Relaxed structures from a DFT study of the Σ7 (321)[-111] symmetric tilt grain boundary in bcc Nb

They can include metastable forms and reference structures, such as a clean host or a free molecule. Learned potentials proposed many of the starting structures, and made any amorphous part.

One form of the boundary (Nb30), relaxed in r2SCAN:
{"group": "P2_1", "cell": {"a": 2.861, "b": 26.667, "c": 7.2, "beta": 97.61}, "sites": [["Nb", "2a", 0.0027, 0.7796, 0.9665], ["Nb", "2a", 0.0104, 0.9683, 0.2375], ["Nb", "2a", 0.092, 0.1317, 0.4555], ["Nb", "2a", 0.1217, 0.6009, 0.1815], ["Nb", "2a", 0.1511, 0.8354, 0.6471], ["Nb", "2a", 0.1919, 0.4358, 0.3947], ["Nb", "2a", 0.229, 0.9996, 0.884], ["Nb", "2a", 0.2348, 0.2859, 0.6784], ["Nb", "2a", 0.305, 0.1675, 0.1034], ["Nb", "2a", 0.3139, 0.7302, 0.6284], ["Nb", "2a", 0.3366, 0.8772, 0.3011], ["Nb", "2a", 0.3381, 0.5655, 0.8263], ["Nb", "2a", 0.4088, 0.3925, 0.0535], ["Nb", "2a", 0.4454, 0.0346, 0.5326], ["Nb", "2a", 0.4593, 0.696, 0.2495]]}

One form of the boundary (Nb32), relaxed in r2SCAN:
{"group": "P2_1", "cell": {"a": 2.861, "b": 28.442, "c": 7.2, "beta": 97.61}, "sites": [["Nb", "2a", 0.021, 0.9659, 0.8564], ["Nb", "2a", 0.0593, 0.7462, 0.3267], ["Nb", "2a", 0.083, 0.2988, 0.3561], ["Nb", "2a", 0.0915, 0.1207, 0.0793], ["Nb", "2a", 0.1263, 0.5932, 0.5657], ["Nb", "2a", 0.1867, 0.4378, 0.7787], ["Nb", "2a", 0.2255, 0.8446, 0.3041], ["Nb", "2a", 0.2358, 0.9982, 0.5003], ["Nb", "2a", 0.2371, 0.7063, 0.9838], ["Nb", "2a", 0.2864, 0.1521, 0.7113], ["Nb", "2a", 0.3222, 0.2922, 0.0019], ["Nb", "2a", 0.342, 0.5584, 0.2174], ["Nb", "2a", 0.3664, 0.8769, 0.9265], ["Nb", "2a", 0.4021, 0.4029, 0.4278], ["Nb", "2a", 0.4509, 0.0305, 0.1474], ["Nb", "2a", 0.4973, 0.6936, 0.6301]]}

One form of the boundary (Nb60), relaxed in r2SCAN:
60
Lattice="2.8609 0 0 0.9536 14.2724 0 0 0 26.6706" pbc="T T T"
Nb 1.662 4.329 0.219
Nb 3.583 11.495 0.217
Nb 0.713 6.851 1.172
Nb 2.644 14.004 1.167
Nb 0.727 2.304 1.981
Nb 2.614 9.438 2.004
Nb 2.61 4.832 2.945
Nb 1.677 11.971 2.922
Nb 2.625 0.285 3.754
Nb 1.647 7.405 3.759
Nb 1.675 2.808 4.707
Nb 0.709 9.914 4.709
Nb 0.672 5.32 5.515
Nb 2.594 12.448 5.472
Nb 0.836 0.872 6.38
Nb 2.639 7.942 6.394
Nb 1.706 10.385 7.569
Nb 2.483 3.29 7.688
Nb 1.558 5.78 7.947
Nb 3.354 12.944 7.88
Nb 0.762 8.194 9.089
Nb 0.285 1.057 9.172
Nb 2.035 12.916 10.315
Nb 2.877 5.808 10.381
Nb 2.96 10.427 10.573
Nb 1.229 3.249 10.692
Nb 2.162 0.805 11.867
Nb 1.313 8.008 11.881
Nb 1.149 12.456 12.747
Nb 2.117 5.311 12.79
Nb 0.232 2.777 13.552
Nb 2.152 9.944 13.554
Nb 1.17 0.268 14.502
Nb 3.102 7.421 14.507
Nb 1.2 4.835 15.339
Nb 3.087 11.968 15.316
Nb 2.138 2.302 16.257
Nb 1.204 9.441 16.281
Nb 2.168 6.868 17.094
Nb 1.189 13.988 17.089
Nb 3.106 4.359 18.045
Nb 2.139 11.465 18.042
Nb 1.22 1.825 18.807
Nb 3.143 8.953 18.85
Nb 1.176 6.331 19.73
Nb 2.978 13.401 19.715
Nb 2.109 3.888 20.905
Nb 1.332 10.982 21.023
Nb 0.46 1.329 21.215
Nb 2.256 8.493 21.282
Nb 3.052 6.079 22.424
Nb 3.529 13.215 22.508
Nb 1.779 1.356 23.65
Nb 0.937 8.465 23.716
Nb 0.855 3.846 23.908
Nb 2.586 11.024 24.027
Nb 2.501 6.265 25.217
Nb 1.652 13.467 25.202
Nb 2.666 1.817 26.082
Nb 1.697 8.961 26.125

One form of the boundary (Nb58), relaxed in r2SCAN:
{"group": "P2_1", "cell": {"a": 2.861, "b": 25.79, "c": 14.304, "beta": 93.82}, "sites": [["Nb", "2a", 0.0169, 0.7167, 0.5274], ["Nb", "2a", 0.0253, 0.3847, 0.6328], ["Nb", "2a", 0.0442, 0.0453, 0.5791], ["Nb", "2a", 0.0727, 0.7815, 0.1823], ["Nb", "2a", 0.0785, 0.8786, 0.6821], ["Nb", "2a", 0.0857, 0.5673, 0.7333], ["Nb", "2a", 0.1194, 0.7278, 0.8518], ["Nb", "2a", 0.1372, 0.0131, 0.8999], ["Nb", "2a", 0.1459, 0.1855, 0.7901], ["Nb", "2a", 0.1481, 0.4411, 0.9534], ["Nb", "2a", 0.1744, 0.6132, 0.0671], ["Nb", "2a", 0.1826, 0.8335, 0.0155], ["Nb", "2a", 0.2061, 0.1347, 0.115], ["Nb", "2a", 0.2341, 0.9694, 0.2285], ["Nb", "2a", 0.2343, 0.2715, 0.3243], ["Nb", "2a", 0.245, 0.4805, 0.2816], ["Nb", "2a", 0.2759, 0.6553, 0.386], ["Nb", "2a", 0.3186, 0.1083, 0.4439], ["Nb", "2a", 0.3555, 0.4999, 0.5934], ["Nb", "2a", 0.3624, 0.3214, 0.1614], ["Nb", "2a", 0.3662, 0.8237, 0.5178], ["Nb", "2a", 0.3785, 0.9376, 0.539], ["Nb", "2a", 0.3915, 0.2678, 0.6394], ["Nb", "2a", 0.4227, 0.6682, 0.6994], ["Nb", "2a", 0.4317, 0.9161, 0.8682], ["Nb", "2a", 0.4471, 0.0839, 0.7551], ["Nb", "2a", 0.4515, 0.3748, 0.8077], ["Nb", "2a", 0.4679, 0.2193, 0.9722], ["Nb", "2a", 0.4745, 0.5398, 0.9191]]}

The cleaved cell (Nb32, net moment 0.4 μB), relaxed in r2SCAN:
32
Lattice="2.8609 0 0 -0.9536 7.1362 0 0 0 41.4419" pbc="T T F"
Nb 1.589 1.963 7.268
Nb 1.556 6.701 7.917
Nb -0.322 4.119 8.739
Nb 0.67 1.559 9.727
Nb 0.638 6.12 10.504
Nb 1.598 3.617 11.428
Nb 2.591 1.067 12.319
Nb -0.278 5.624 13.139
Nb 0.672 3.12 14.088
Nb 1.611 0.583 14.915
Nb 1.597 5.093 15.786
Nb -0.31 2.644 16.897
Nb 0.737 0.114 17.369
Nb 0.653 4.75 18.45
Nb 1.431 7.046 19.805
Nb 1.407 2.444 19.909
Nb 0.172 4.851 21.255
Nb 0.364 0.434 22.186
Nb 2.216 2.963 22.917
Nb 1.273 5.472 23.897
Nb 1.29 0.945 24.712
Nb 0.333 3.504 25.627
Nb -0.628 6.03 26.512
Nb 2.252 1.468 27.359
Nb 1.296 4.024 28.284
Nb 0.347 6.573 29.142
Nb 0.318 1.997 29.996
Nb 2.216 4.507 30.935
Nb 1.29 7.081 31.721
Nb 1.252 2.507 32.693
Nb 0.276 5.093 33.526
Nb 0.317 0.356 34.174

The cleaved cell (Nb32, net moment 0.4 μB), relaxed in r2SCAN under constraints:
32
Lattice="2.8609 0 0 -0.9536 7.1362 0 0 0 41.4419" pbc="T T F"
Nb 1.177 2.41 7.268
Nb 2.103 0.02 7.913
Nb 2.124 4.583 8.737
Nb 0.259 2.018 9.722
Nb 0.231 6.585 10.515
Nb 1.19 4.078 11.419
Nb 2.187 1.526 12.31
Nb -0.681 6.101 13.156
Nb 0.279 3.566 14.05
Nb 1.233 1.025 14.967
Nb 1.222 5.557 15.766
Nb 2.173 3.053 16.758
Nb 0.312 0.525 17.499
Nb 0.122 4.966 18.417
Nb 1.328 2.541 19.719
Nb 2.35 0.014 19.907
Nb 0.619 4.805 21.216
Nb 0.737 0.116 22.349
Nb -0.345 2.64 22.713
Nb 1.571 5.076 23.894
Nb 1.617 0.566 24.786
Nb 0.655 3.099 25.569
Nb -0.294 5.585 26.557
Nb 2.58 1.052 27.351
Nb 1.635 3.601 28.281
Nb 0.68 6.144 29.169
Nb 0.644 1.577 29.987
Nb -0.323 4.081 30.944
Nb 1.607 6.657 31.727
Nb 1.575 2.086 32.696
Nb 0.594 4.664 33.536
Nb -0.325 7.071 34.174
